Relaxed surfaces of K2SnPbIBrCl4 (P-1)

Miller indices refer to the conventional cell with roughly a = 7.3 Å, b = 7.9 Å, c = 11.6 Å, alpha = 90.0°, beta = 91.0°, gamma = 90.0°. A slab's termination, or an adsorbate's site, needn't be the most stable one. Unless it was free, the lattice is the bulk crystal's, which may come from another functional.

A (-112) slab (6 Br, 24 Cl, 6 I, 12 K, 6 Pb and 6 Sn atoms), relaxed in r2SCAN+rVV10:
60
Lattice="10.7437 0 0 -0.8841 15.6243 0 0 0 26.8955" pbc="T T F"
I 3.167 1.217 7.999
Br 2.934 8.603 8.042
Cl 7.012 11.091 8.408
Cl 8.488 3.321 8.516
Cl -0.737 14.135 8.69
Pb 1.88 14.081 9.218
Sn 7.808 5.623 9.423
Pb 2.492 6.248 9.399
Sn 7.22 13.416 9.47
K 0.099 1.59 9.688
K 6.082 1.769 9.697
Cl 5.359 4.826 9.819
K 9.386 9.574 9.773
Cl -0.086 6.797 9.898
K 4.69 10.123 10.24
Cl 4.716 13.434 10.451
I 1.394 11.328 10.978
Cl 8.48 0.306 11.128
Cl 6.91 8.133 11.094
Br 1.884 3.753 11.401
Br 8.128 12.099 11.725
Cl 1.25 15.196 11.665
Cl 3.039 7.427 11.836
I 8.404 4.693 12.159
Cl 5.153 2.018 12.632
K 4.996 5.227 13
Sn 2.499 1.792 13.448
Pb 7.871 1.792 13.448
Cl 10.151 8.673 13.428
Sn 2.057 9.604 13.448
Pb 7.429 9.604 13.448
K 3.479 13.385 13.368
K 0.636 5.822 13.528
Cl 4.708 10.535 13.468
K 9.862 13.981 13.896
Cl 10.59 1.565 14.264
I 6.454 14.514 14.737
Cl 1.075 11.781 15.059
Cl 2.865 4.011 15.231
Br 6.73 7.109 15.17
Br 2.231 15.454 15.494
Cl 7.262 3.277 15.768
Cl 7.948 11.074 15.801
I 2.721 7.879 15.917
Cl 10.143 5.774 16.445
K 10.168 9.085 16.655
Cl 4.2 12.41 16.998
K 5.472 9.634 17.123
Cl 9.499 14.381 17.076
K 9.66 1.815 17.199
K 4.899 1.993 17.207
Sn 7.638 5.792 17.425
Pb 1.623 12.96 17.497
Sn 7.05 13.585 17.473
Pb 2.235 5.127 17.677
Cl 4.851 5.073 18.205
Cl 7.255 0.262 18.379
Cl 7.846 8.116 18.488
I 1.832 2.366 18.897
Br 1.181 10.605 18.853

A (-112) slab (6 Br, 24 Cl, 6 I, 12 K, 6 Pb and 6 Sn atoms), relaxed in r2SCAN+rVV10 with the first 22 atoms held:
60
Lattice="10.7437 0 0 -0.8841 15.6243 0 0 0 27.8968" pbc="T T F"
Br 1.637 3.625 11.725
Br 8.223 12 12.226
Cl 2.9 7.319 12.53
Cl 1.161 15.063 12.466
I 8.399 4.664 12.741
Cl 5.156 2.017 12.994
K 5.057 5.269 13.44
Cl 4.707 10.57 13.771
K 3.515 13.461 13.845
Sn 2.499 1.792 13.948
Pb 7.871 1.792 13.948
Sn 2.057 9.604 13.948
Pb 7.429 9.604 13.948
K 0.6 5.746 14.052
Cl 10.151 8.637 14.126
K 9.801 13.939 14.456
Cl 10.587 1.566 14.903
I 6.46 14.544 15.156
Cl 2.954 4.145 15.431
Cl 1.215 11.889 15.367
Br 6.635 7.208 15.671
Br 2.478 15.583 16.171
Br 6.931 15.61 7.727
Cl 7.181 11.524 8.441
I 3.167 1.339 8.692
Cl 8.603 3.737 8.877
Cl -0.697 13.899 9.029
K 10.502 1.403 9.104
Sn 7.491 13.829 9.704
K 6.313 1.791 10.039
Pb 2.023 14.214 9.961
Sn 8.007 5.896 10.066
K 9.326 9.931 10.053
Pb 2.53 5.838 10.266
Cl -0.225 6.907 10.329
Cl 5.115 4.915 10.371
K 5.264 10.955 10.76
Cl 4.58 14.115 11.019
I 1.729 11.036 11.162
Cl 6.894 8.382 11.42
Cl 8.849 0.645 11.562
Cl 6.893 2.938 16.335
Cl 7.964 10.825 16.477
I 2.386 8.171 16.735
Cl 10.279 5.093 16.878
K 9.594 8.253 17.136
Cl 9.744 14.293 17.526
Cl 4.34 12.3 17.568
Pb 1.585 13.37 17.631
K 5.532 9.277 17.844
Sn 6.852 13.312 17.831
K 9.429 1.792 17.858
Pb 2.092 4.994 17.935
Sn 7.368 5.379 18.193
K 5.241 2.18 18.793
Cl 4.812 5.309 18.867
Cl 6.255 15.471 19.02
I 1.832 2.244 19.204
Cl 7.677 7.684 19.455
Br 7.927 3.598 20.17

A (001) slab (2 Br, 8 Cl, 2 I, 4 K, 2 Pb and 2 Sn atoms), relaxed in r2SCAN+rVV10 with the first 8 atoms held:
20
Lattice="7.307 0 0 0.0426 7.8364 0 0 0 25.083" pbc="T T F"
K 4.184 4.585 11.447
Br 2.597 7.495 11.44
K 6.627 0.529 11.504
I 0.931 3.599 11.526
Cl 4.826 2.348 13.537
Cl 5.707 6.311 13.634
Pb 3.343 0.008 14.372
Sn 7.018 3.926 14.372
Cl 0.878 1.026 8.448
Cl 2.377 5.352 8.366
Pb 7.13 3.87 8.692
Sn 3.209 7.755 8.727
Cl 5.871 6.146 9.511
Cl 4.984 2.392 9.585
Cl 1.063 1.582 14.965
Cl 1.941 5.48 15.051
K 7.052 7.279 16.65
K 3.104 3.294 16.822
Br 3.923 0.186 17.214
I 6.485 3.941 17.491

A (1-12) slab (6 Br, 24 Cl, 6 I, 12 K, 6 Pb and 6 Sn atoms), relaxed in r2SCAN+rVV10 with the first 20 atoms held:
60
Lattice="10.7437 0 0 0.6086 15.8343 0 0 0 26.6377" pbc="T T F"
Br 8.223 0.729 11.673
Cl 1.823 13.424 11.819
Cl 2.816 5.448 11.892
I 8.261 8.171 12.19
Cl 5.014 10.756 12.37
K 4.919 7.524 12.85
Cl 4.704 2.124 13.172
Pb 1.988 3.094 13.319
Sn 7.36 3.094 13.319
Pb 2.293 11.011 13.319
Sn 7.665 11.011 13.319
K 4.124 15.068 13.262
K 0.462 6.954 13.376
Cl 10.017 4.064 13.466
K 10.41 14.498 13.788
Cl 10.315 11.267 14.268
I 7.068 13.851 14.448
Cl 1.161 0.74 14.746
Cl 2.762 8.598 14.819
Br 6.498 5.459 14.965
Cl 7.084 1.468 8.156
Br 2.836 4.188 8.185
Cl 8.359 9.291 8.226
I 2.972 11.599 8.166
Cl 10.72 14.103 8.673
Sn 2.461 14.271 9.34
Pb 7.767 6.95 9.442
K 10.553 11.012 9.433
K 9.393 2.973 9.54
Sn 2.293 6.45 9.461
K 5.966 10.705 9.49
Pb 7.938 14.971 9.484
Cl 5.177 7.695 9.735
K 4.761 2.353 10.005
Cl 10.557 5.772 9.977
Cl 5.36 14.937 10.394
I 1.414 1.356 10.767
Cl 6.928 4.444 10.92
Cl 8.266 12.342 10.949
Br 1.572 9.055 11.238
Br 3.014 12.968 15.4
Cl 7.792 1.744 15.718
Cl 7.063 9.68 15.688
I 2.563 4.832 15.871
Cl 9.97 7.086 16.244
K 9.96 3.835 16.633
Cl 4.164 0.416 16.661
Cl 10.152 14.327 16.902
K 5.328 3.215 17.098
K 9.363 11.317 17.148
Pb 7.392 7.052 17.153
K 4.776 11.01 17.204
Pb 7.562 15.072 17.196
Sn 2.293 15.572 17.177
Sn 2.125 7.751 17.298
Cl 4.61 7.919 17.965
Cl 6.97 12.732 18.412
Br 1.141 2 18.453
Cl 7.636 4.72 18.482
I 1.613 10.423 18.472

A (112) slab (6 Br, 24 Cl, 6 I, 12 K, 6 Pb and 6 Sn atoms), relaxed in r2SCAN+rVV10 with the first 20 atoms held:
60
Lattice="10.6856 0 0 -0.6055 15.8693 0 0 0 26.2872" pbc="T T F"
Cl 3.368 9.167 11.695
I 6.974 12.097 11.686
Cl 2.599 1.204 11.763
Br 7.995 4.009 11.839
Cl 0.302 6.592 12.167
K 0.522 3.447 12.429
K 5.157 2.743 13.094
Pb 3.004 6.697 13.144
Sn 8.347 6.697 13.144
Cl -0.003 13.641 13.119
Pb 2.701 14.631 13.144
Sn 8.044 14.631 13.144
K 0.851 10.65 13.193
Cl 5.405 15.621 13.168
K 5.486 9.946 13.859
Cl 5.705 6.801 14.121
Br 8.699 9.384 14.448
Cl 3.409 12.189 14.524
I 9.72 1.296 14.602
Cl 2.64 4.226 14.593
I 2.327 15.281 7.82
Cl 7.698 5.044 8.019
Cl 8.197 13.011 8.102
Br 2.273 7.707 8.254
Cl 5.247 10.083 8.448
K 5.467 7 8.775
K 10.129 6.502 9.247
Sn 3.119 1.965 9.267
Pb 8.307 2.727 9.301
Sn 2.718 10.189 9.301
Pb 7.989 10.601 9.259
Cl 0.219 3.454 9.375
K 5.663 14.394 9.382
Cl 5.579 1.491 9.885
K -0.076 13.805 9.915
Cl -0.073 10.563 10.261
Cl 9.033 0.087 10.692
I 3.794 4.843 10.752
Cl 7.654 7.968 10.755
Br 3.078 12.852 10.835
Br 2.929 0.541 15.452
Cl 9.039 5.425 15.533
I 2.214 8.55 15.535
Cl 7.66 13.307 15.595
Cl 6.08 2.831 16.026
Cl 0.429 11.902 16.402
K 5.478 15.458 16.372
Cl 5.789 9.939 16.912
K -0.261 14.869 16.905
Pb 8.704 2.792 17.029
Sn 3.29 3.204 16.986
K 6.565 6.891 17.04
Pb 8.387 10.666 16.986
Sn 2.888 11.428 17.02
K 0.541 6.393 17.513
Cl 0.761 3.31 17.839
Br 3.734 5.686 18.033
Cl 8.497 0.382 18.185
Cl 8.995 8.349 18.268
I 3.075 13.981 18.467

A (010) slab (4 Br, 16 Cl, 4 I, 8 K, 4 Pb and 4 Sn atoms), relaxed in r2SCAN+rVV10 with the first 16 atoms held:
40
Lattice="7.307 0 0 0.2072 11.566 0 0 0 30.4497" pbc="T T F"
K 0.516 2.912 12.777
Br 3.012 8.711 12.951
Pb 3.8 5.779 13.299
Sn 3.903 11.562 13.299
Br 4.588 2.848 13.647
K 7.084 8.647 13.822
Cl 1.431 0.741 14.801
Cl 1.478 5.041 14.833
Cl 5.283 6.613 15.64
Cl 5.315 10.753 15.616
K 3.001 2.853 16.558
I 1.388 8.623 16.891
Sn 0.167 5.777 17.218
Pb 0.271 11.56 17.218
I 6.254 2.932 17.544
K 4.641 8.702 17.878
I 0.861 8.826 8.016
Cl 4.826 6.316 8.306
Cl 4.715 11.477 8.295
K 3.291 2.769 9.254
Sn 7.129 6.098 9.256
Pb 7.184 11.468 9.293
I 6.692 3.054 9.468
K 3.946 8.882 9.819
Cl 2.307 5.015 11.129
Cl 2.126 0.62 11.167
Cl 6.144 6.668 11.595
Cl 6.108 10.619 11.626
Cl 2.477 0.738 18.899
Cl 2.434 4.924 18.855
Cl 6.073 6.468 19.457
Cl 6.165 10.83 19.474
K 0.348 3.005 20.831
Br 3.258 8.726 20.807
Sn 3.456 0.09 21.209
Pb 3.576 5.712 21.16
K 7.428 8.659 21.267
Br 4.238 2.884 21.644
Cl 1.11 0.247 22.156
Cl 1.138 5.697 22.243

A (110) slab (4 Br, 16 Cl, 4 I, 8 K, 4 Pb and 4 Sn atoms), relaxed in r2SCAN+rVV10 with the first 10 atoms held:
40
Lattice="10.6856 0 0 0.1449 11.567 0 0 0 26.3925" pbc="T T F"
Br 3.027 8.601 11.37
K 6.24 8.584 12.184
Cl 3.974 0.672 13.138
K 0.19 8.515 13.15
K 1.456 2.778 13.243
Cl 4.014 4.812 13.185
Cl 8.317 6.481 13.208
Cl 8.358 10.62 13.254
K 6.091 2.708 14.208
Br 9.304 2.691 15.023
Cl 8.832 1.022 7.842
Cl 9.143 4.944 7.846
K 6.611 3.189 8.061
K 0.405 2.797 8.909
Br 3.666 2.833 9.537
I 9.855 8.655 9.645
Cl 6.151 6.318 9.721
Cl 5.955 10.817 10.086
Sn 8.767 5.827 10.231
Pb 8.754 11.562 10.323
Pb 3.482 5.572 10.689
Sn 3.464 11.387 10.754
Cl 0.805 4.968 11.142
Cl 0.563 0.678 11.228
I 7.779 2.93 11.245
I 4.553 8.363 15.147
Cl 1.083 10.614 15.164
Cl 0.841 6.324 15.25
Sn 9.012 11.472 15.638
Pb 8.85 5.72 15.703
Pb 3.722 11.297 16.07
Sn 3.564 5.465 16.161
Cl 6.376 0.475 16.306
I 2.476 2.637 16.747
Cl 6.18 4.975 16.672
Br 8.665 8.459 16.855
K 1.241 8.495 17.483
K 5.72 8.104 18.331
Cl 3.188 6.348 18.547
Cl 3.499 10.271 18.55

A (1-10) slab (4 Br, 16 Cl, 4 I, 8 K, 4 Pb and 4 Sn atoms), relaxed in r2SCAN+rVV10 with the first 10 atoms held:
40
Lattice="10.7437 0 0 -0.1377 11.567 0 0 0 26.4356" pbc="T T F"
I 8.399 2.888 11.63
K 5.057 2.853 12.554
Cl 6.96 6.451 13.149
K 9.26 8.639 13.109
Cl 2.954 0.673 13.243
Cl 6.906 10.751 13.193
K 0.6 2.786 13.326
Cl 2.9 4.973 13.286
K 4.803 8.571 13.882
I 1.461 8.537 14.806
Cl 2.138 6.867 7.83
Cl 1.711 11.083 7.852
K 4.122 9.232 7.959
K -0.008 8.748 8.917
I 7.25 8.643 9.268
Cl 4.886 0.629 9.813
Br 1.69 2.823 10.172
Cl 5.211 4.925 10.226
Sn 2.321 0.15 10.329
Pb 2.403 5.915 10.348
Sn 7.629 5.693 10.738
Pb 7.477 11.5 10.676
Br 3.248 8.621 11.004
Cl 10.526 6.599 11.162
Cl 10.109 10.843 11.153
Cl 10.494 0.581 15.282
Cl 10.077 4.825 15.273
Br 6.612 2.803 15.432
Sn 2.23 5.732 15.698
Pb 2.245 11.492 15.76
Pb 7.456 5.509 16.087
Sn 7.538 11.275 16.107
Cl 4.649 6.5 16.21
Br 8.169 8.601 16.264
Cl 4.973 10.795 16.623
I 2.609 2.781 17.167
K 9.868 2.677 17.518
K 5.738 2.193 18.476
Cl 8.148 0.341 18.584
Cl 7.722 4.557 18.606

A (100) slab (4 Br, 16 Cl, 4 I, 8 K, 4 Pb and 4 Sn atoms), relaxed in r2SCAN+rVV10 with the first 16 atoms held:
40
Lattice="7.8366 0 0 0.0044 11.5679 0 0 0 29.3406" pbc="T T F"
Br 7.545 2.671 11.961
K 3.317 8.527 12.035
Pb 0.062 5.588 12.799
Sn 0.064 11.372 12.799
K 4.643 2.649 13.563
Br 0.415 8.504 13.638
Cl 2.385 0.587 14.213
Cl 2.41 4.727 14.255
Cl 6.407 0.508 15.086
Cl 6.377 4.808 15.116
I 4.321 8.389 15.281
K 0.6 2.662 16.028
Sn 4 5.522 16.452
Pb 4.002 11.306 16.452
K 7.399 8.383 16.876
I 3.679 2.655 17.624
I 4.143 8.551 7.963
Cl 6.686 5.408 8.069
Cl 6.788 0.226 8.152
K 0.343 2.856 8.901
Sn 4.328 5.658 8.989
Pb 4.329 11.489 9.112
K 7.491 8.572 9.421
I 3.683 2.804 10.274
Cl 1.606 6.329 10.587
Cl 1.646 10.742 10.643
Cl 5.431 6.417 11.198
Cl 5.502 10.57 11.352
Cl 1.546 6.221 17.81
Cl 1.424 10.681 17.864
Cl 5.642 6.306 18.542
Cl 5.617 10.426 18.583
Br 7.586 2.716 19.332
K 3.597 8.326 19.774
Pb 0.363 5.46 20.085
Sn 0.413 11.196 20.162
K 4.453 2.499 20.816
Br 0.449 8.492 20.792
Cl 2.811 11.435 21.045
Cl 2.852 5.146 21.071

A (01-4) slab (8 Br, 32 Cl, 8 I, 16 K, 8 Pb and 8 Sn atoms), relaxed in r2SCAN+rVV10 with the first 30 atoms held:
80
Lattice="7.307 0 0 0.0369 33.4167 0 0 0 26.8022" pbc="T T F"
K 0.431 8.852 11.927
Cl 1.35 15.014 11.924
Cl 2.241 2.454 12.042
Br 2.841 25.403 12.002
Sn 3.654 0 12.085
Pb 3.672 16.708 12.085
Cl 5.103 30.963 12.129
Br 4.502 8.014 12.168
Cl 5.994 18.403 12.247
K 6.913 24.564 12.244
K 2.916 5.286 13.182
Cl 2.231 11.263 13.205
I 1.218 21.677 13.285
Cl 1.425 32.266 13.304
Sn 0.04 13.032 13.441
Pb 0.058 29.741 13.441
I 6.168 4.388 13.598
Cl 5.998 27.215 13.579
Cl 5.156 14.802 13.678
K 4.471 20.779 13.701
K 0.473 1.5 14.639
Cl 1.392 7.661 14.636
Br 2.884 18.051 14.715
Pb 3.715 9.356 14.798
Cl 5.145 23.611 14.841
Sn 3.733 26.065 14.798
Cl 2.321 28.519 14.754
Br 4.545 0.662 14.881
Cl 6.037 11.051 14.959
K 6.956 17.212 14.956
I 0.493 2.768 7.673
Sn 7.205 27.728 8.04
Pb 0.031 11.006 8.102
Cl 1.067 13.479 8.054
Cl 2.535 26.257 8.242
Cl 5.342 29.48 8.285
K 3.818 2.327 8.745
Cl 6.347 8.199 8.894
Cl 2.157 10.103 9.366
K 0.338 16.269 9.39
Sn 3.975 7.415 9.52
Pb 3.471 24.155 9.525
Br 2.87 32.786 9.504
Br 4.469 15.607 9.576
Cl 1.067 22.864 9.592
Cl 6.075 26.014 9.579
K 6.786 32.076 9.606
Cl 4.806 4.971 9.945
I 1.111 29.085 10.334
Pb 0.106 3.746 10.523
K 2.907 12.86 10.452
Cl 2.168 18.658 10.635
Cl 1.486 6.196 10.703
I 6.045 11.658 10.696
Sn 0.088 20.571 10.786
Cl 5.867 1.299 10.935
K 4.322 28.196 10.895
Cl 5.205 22.173 11.164
Cl 1.447 24.661 15.661
Cl 2.374 3.732 15.812
K 3.083 31.263 15.82
I 0.945 14.15 16.07
Sn 7.138 5.434 16.151
Cl 5.105 7.169 16.307
K 4.327 13.411 16.282
I 6.508 30.483 16.298
Pb 0.089 22.353 16.364
Cl 5.755 19.659 16.475
K 0.094 27.156 16.785
Cl 2.557 21.23 16.92
K 0.084 9.287 16.969
Cl 1.602 0.187 17.213
Pb 3.643 1.889 17.242
Cl 6.254 3.36 17.334
Br 3.027 10.496 17.341
Cl 5.051 16.289 17.29
Sn 3.668 18.412 17.297
Br 4.235 26.797 17.469
K 3.569 23.775 18.122
I 7.075 23.778 19.051

A (101) slab (4 Br, 16 Cl, 4 I, 8 K, 4 Pb and 4 Sn atoms), relaxed in r2SCAN+rVV10 with the first 18 atoms held:
40
Lattice="7.8366 0 0 -0.0353 13.7926 0 0 0 27.8147" pbc="T T F"
Cl 2.37 1.414 11.622
Cl 1.513 8.435 11.595
K 3.277 5.813 11.752
K 0.525 12.516 12.033
Cl 5.536 7.906 12.293
Cl 6.337 1.027 12.396
Br 0.376 4.945 13.1
I 3.604 11.666 13.383
Sn 3.96 0.925 13.907
Sn 0.024 7.821 13.907
I 4.281 3.977 14.432
Br 7.509 10.697 14.715
Cl 1.583 0.823 15.419
Cl 2.349 7.737 15.521
K 7.36 3.127 15.782
K 4.608 9.83 16.062
Cl 5.55 0.436 16.192
Cl 6.372 7.208 16.22
Sn 4.829 4.69 8.002
I 3.896 7.647 8.251
Br 6.408 2.105 8.437
Cl 2.795 3.947 9.271
K 7.177 8.387 9.536
Cl 2.23 11.702 9.532
K 4.452 0.011 9.821
Cl 6.155 5.258 10.092
Cl 6.214 11.293 10.058
Pb 3.876 9.942 10.755
Pb 0.013 2.9 10.913
Pb -0.011 12.539 16.933
Pb 3.945 5.973 17.039
Cl 2.362 11.385 17.736
Cl 1.072 4.85 17.917
K 0.7 8.709 18.091
K 3.377 0.486 18.157
Cl 5.499 3.644 18.424
Cl 6.358 10.863 18.427
Br 0.412 1.374 19.259
I 3.86 7.787 19.419
Sn 7.583 3.884 19.823

A (111) slab (6 Br, 24 Cl, 6 I, 12 K, 6 Pb and 6 Sn atoms), relaxed in r2SCAN+rVV10 with the first 27 atoms held:
60
Lattice="10.6856 0 0 5.1125 12.8101 0 0 0 30.4049" pbc="T T F"
Cl 6.01 2.748 12.054
Pb 3.307 1.798 12.332
Sn 8.649 1.798 12.332
Cl 0.603 0.848 12.611
Cl 9.086 8.962 12.618
I 9.72 4.656 12.948
K 6.569 10.831 13.594
Cl 6.02 6.654 13.853
Br 3.027 4.094 14.329
K 11.204 10.364 14.442
Cl 9.127 12.703 14.392
Sn 3.379 7.051 14.752
Pb 8.722 7.051 14.752
Cl 8.317 1.399 15.111
K 6.24 3.738 15.061
Br 14.417 10.008 15.174
Cl 11.423 7.448 15.65
K 10.875 3.271 15.909
I 7.724 9.446 16.555
Cl 1.043 0.444 16.892
Cl 8.358 5.14 16.885
Sn 8.794 12.304 17.171
Pb 14.137 12.304 17.171
Cl 11.433 11.354 17.449
Cl 4.119 6.659 17.457
I 4.752 2.352 17.787
K 12.287 8.528 18.432
Cl 13.858 11.521 8.09
K 6.564 0.746 9.104
Cl 10.944 8.328 9.301
K 0.489 0.015 9.573
Cl 9.149 2.389 9.703
K 10.846 5.201 9.835
Br 7.721 6.506 9.856
Pb 13.713 9.433 9.891
Sn 8.528 9.068 10.036
Cl 2.712 3.523 10.18
Br 8.806 12.479 10.27
Cl 5.641 9.876 10.769
K 4.865 5.523 11.224
I 12.713 11.575 11.724
Cl 13.297 7.46 12.062
Cl 11.711 4.212 18.66
Br 8.7 2.005 18.884
Sn 9.006 4.73 19.428
K 6.038 8.024 19.475
Cl 4.465 10.824 19.5
Pb 3.626 4.693 19.735
Br 9.363 7.934 19.856
K 1.127 1.23 20.089
Cl 8.588 11.91 20.094
Cl 6.514 4.932 20.284
K 6.077 1.282 20.885
Cl 11.933 10.984 20.986
I 2.972 7.313 21.381
Cl 3.387 2.712 21.574
Pb 9.159 9.934 21.799
Sn 14.307 10.595 21.981
Cl 6.576 9.519 22.136
I 9.404 0.667 22.594

A (11-1) slab (6 Br, 24 Cl, 6 I, 12 K, 6 Pb and 6 Sn atoms), relaxed in r2SCAN+rVV10 with the first 27 atoms held:
60
Lattice="10.6856 0 0 -4.8227 12.6855 0 0 0 30.5361" pbc="T T F"
Cl 5.876 2.359 12.046
Sn 3.234 3.302 12.324
Pb 8.577 3.302 12.324
Cl 0.593 4.244 12.602
Cl 4.014 8.883 12.666
I 9.575 0.377 12.984
K 1.456 7.064 13.577
Cl 1.043 11.147 13.862
Br 2.882 1.067 14.306
Cl 3.974 5.111 14.372
K 6.091 7.409 14.482
Pb -1.661 10.745 14.766
Sn 3.682 10.745 14.766
K 6.095 1.396 15.051
Cl 8.213 3.693 15.161
Br -1.381 7.737 15.227
Cl 6.321 10.343 15.671
K 0.045 1.74 15.956
I 2.612 8.427 16.548
Cl 0.908 4.56 16.931
Cl 3.35 12.607 16.867
Sn -1.733 5.503 17.209
Pb 3.609 5.503 17.209
Cl 6.311 6.445 17.487
Cl -0.953 11.084 17.552
I 4.607 2.578 17.87
K -3.512 9.265 18.463
Cl -1.894 6.468 8.044
K 6.604 4.442 9.049
Cl 6.174 9.169 9.018
K 0.5 4.944 9.544
Cl 9.076 2.705 9.646
Sn -2.038 8.506 9.689
Br 2.824 11.321 9.685
Pb 3.421 8.596 10.026
K -4.578 12.242 10.026
Br 3.714 5.374 10.195
Cl 2.569 1.641 10.277
Cl 0.792 7.904 10.677
K -0.017 12.229 11.145
I 7.747 6.493 11.636
Cl -2.466 10.47 11.954
Cl 0.938 0.875 18.834
Br 8.569 3.101 18.924
Cl -0.676 7.001 19.435
Pb 8.832 0.281 19.511
K 0.924 9.797 19.543
Sn 3.466 0.407 19.849
Br 4.227 9.754 20.008
K 0.928 3.891 20.152
Cl 3.371 5.958 20.2
Cl 6.336 0.192 20.583
K 6 3.721 20.979
Cl 6.681 6.852 20.995
I -2.191 10.495 21.491
Cl 3.193 2.307 21.578
Sn 3.956 7.799 21.889
Pb -1.54 7.26 22.019
Cl 1.449 8.263 22.168
I -1.405 4.287 22.732

A (014) slab (8 Br, 32 Cl, 8 I, 16 K, 8 Pb and 8 Sn atoms), relaxed in r2SCAN+rVV10 with the first 40 atoms held:
80
Lattice="7.307 0 0 0.3775 33.4063 0 0 0 25.4635" pbc="T T F"
Cl 2.119 8.81 10.493
K 2.836 14.749 10.5
Cl 1.356 21.239 10.564
I 1.309 31.761 10.628
Pb 7.164 7.028 10.697
Sn 7.352 23.732 10.697
I 6.089 15.702 10.767
Cl 6.042 26.224 10.831
Cl 4.901 5.247 10.902
K 4.562 32.714 10.895
Br 2.597 2.04 11.896
Cl 1.266 12.371 11.875
K 0.394 18.574 11.851
Cl 2.237 24.923 12.027
Sn 3.531 10.704 12.054
Pb 3.72 27.407 12.054
Cl 5.204 29.892 12.081
Cl 5.797 9.038 12.233
Br 4.466 19.369 12.212
K 6.669 2.834 12.257
Cl 2.162 16.162 13.206
K 2.879 22.101 13.213
I 0.974 5.707 13.341
Cl 1.398 28.591 13.277
Pb 7.206 14.38 13.411
Sn 7.395 31.083 13.411
Cl 5.707 0.169 13.544
I 6.132 23.054 13.48
K 4.227 6.659 13.608
Cl 4.944 12.598 13.615
Br 2.64 9.392 14.609
Cl 1.309 19.723 14.588
K 0.436 25.926 14.564
Cl 2.279 32.275 14.74
Pb 3.385 1.353 14.767
Cl 4.869 3.837 14.794
Sn 3.574 18.056 14.767
Cl 5.84 16.389 14.946
Br 4.508 26.72 14.925
K 6.712 10.186 14.97
I 6.51 8.081 7.826
I 0.563 24.503 7.839
Cl 1.061 14.059 8.103
Sn 7.235 16.397 8.123
Pb 7.526 32.991 8.11
Cl 2.47 1.01 8.239
Cl 5.532 31.246 8.318
K 3.376 6.882 8.563
K 3.927 25.124 8.64
Cl 6.283 19.047 8.845
K 0.205 11.227 9.245
Cl 2.028 17.37 9.205
Cl 1.214 4.695 9.396
Br 2.919 28.062 9.384
Sn 3.324 3.076 9.466
Pb 3.844 20.043 9.516
Cl 5.963 1.468 9.57
K 7.005 28.814 9.649
Br 4.337 11.873 9.685
Cl 4.805 22.535 9.94
Cl 0.882 2.589 15.54
Cl 2.413 23.721 15.845
K 3.043 29.569 15.838
Sn 7.348 4.99 16.101
Pb 7.089 21.986 16.112
I 0.73 13.23 16.173
I 6.494 30.212 16.191
Cl 5.633 7.651 16.256
K 4.157 13.895 16.296
Cl 5.023 20.159 16.32
K 7.018 0.059 16.74
Cl 2.334 5.952 16.828
K 7.245 18.039 16.949
Cl 1.602 27.158 17.116
Pb 3.436 8.773 17.231
Br 2.898 16.92 17.223
Cl 6.247 24.211 17.235
Sn 3.577 25.552 17.228
Br 3.973 0.709 17.434
Cl 4.807 11.042 17.365

A (-111) slab (6 Br, 24 Cl, 6 I, 12 K, 6 Pb and 6 Sn atoms), relaxed in r2SCAN+rVV10 with the first 27 atoms held:
60
Lattice="10.7437 0 0 4.8609 12.6709 0 0 0 30.7549" pbc="T T F"
K 11.343 4.814 12.433
Br 8.223 11.325 12.645
Cl 2.954 2.863 13.245
Cl 10.151 7.539 13.403
Pb 7.429 8.512 13.536
Sn 12.801 8.512 13.536
Cl 4.707 9.486 13.668
Cl 7.043 1.491 13.827
Br 6.635 5.699 14.427
K 14.259 12.21 14.639
Cl 10.154 3.776 15.131
K 9.801 12.474 15.368
Cl 11.958 10.242 15.595
I 2.654 6.37 15.715
Pb 2.126 3.265 15.968
Sn 7.498 3.265 15.968
I 1.599 0.16 16.221
Cl 7.899 8.959 16.341
K 10.055 6.727 16.568
Cl 4.842 2.754 16.805
K 5.598 6.991 17.298
Br 8.361 0.831 17.51
Cl 7.953 5.04 18.11
Cl 4.406 9.715 18.268
Sn 7.056 10.689 18.401
Pb 12.428 10.689 18.401
Cl 9.706 11.662 18.533
Br 14.105 9.206 8.192
Pb 2.57 6.628 8.703
Cl 5.169 5.689 8.757
Sn 7.908 6.543 8.789
Cl 6.93 12.142 8.895
Cl 10.359 7.495 9.303
Br 1.812 3.568 9.622
K 9.371 10.477 9.692
Cl 5.059 1.438 10.238
Cl 7.111 8.254 10.514
K 4.958 10.548 10.64
Sn 2.437 1.15 10.883
I 8.307 4.512 10.853
Pb 7.759 1.238 11.182
Cl 2.871 6.835 11.423
I 12.265 10.872 11.503
K 4.877 4.442 11.562
Cl 10.364 0.814 12.004
Cl 12.137 3.675 18.726
Br 11.612 7.719 19.3
K 3.669 1.706 19.474
Cl 4.374 6.251 20.074
K 9.91 1.778 20.186
Cl 6.333 12.356 20.409
I 7.726 8.528 20.716
Pb 7.291 5.209 20.805
Sn 12.649 5.76 20.918
Cl 13.014 11.424 21.005
I 6.511 2.328 21.286
K 4.415 9.283 21.32
Cl 9.82 4.723 21.522
K 10.722 9.656 21.876
Cl 12.887 7.656 22.719
